Relaxed crystal structures

PaMo6S8 (R-3), relaxed in r2SCAN:
{"group": "R-3", "cell": {"a": 9.098, "c": 11.389}, "sites": [["Pa", "3a", 0, 0, 0], ["Mo", "18f", 0.0181, 0.1762, 0.4034], ["S", "6c", 0, 0, 0.2399], ["S", "18f", -0.0044, 0.3772, 0.2511]]}

SnMo6S8 (P-1), no spin, relaxed in r2SCAN:
{"group": "P-1", "cell": {"a": 6.506, "b": 6.591, "c": 6.622, "alpha": 89.92, "beta": 89.23, "gamma": 88.52}, "sites": [["Sn", "1a", 0, 0, 0], ["Mo", "2i", 0.7646, 0.4389, 0.4187], ["Mo", "2i", 0.5817, 0.7707, 0.5601], ["Mo", "2i", 0.5617, 0.4159, 0.7713], ["S", "2i", 0.8708, 0.6184, 0.7395], ["S", "2i", 0.7524, 0.7609, 0.2403], ["S", "2i", 0.7398, 0.1222, 0.623], ["S", "2i", 0.6232, 0.2617, 0.1261]]}

SnMo6S8 (R-3), relaxed in PBEsol:
{"group": "R-3", "cell": {"a": 9.058, "c": 11.34}, "sites": [["Sn", "3a", 0, 0, 0], ["Mo", "18f", 0.0164, 0.1785, 0.3995], ["S", "6c", 0, 0, 0.2405], ["S", "18f", 0.0059, 0.3764, 0.25]]}
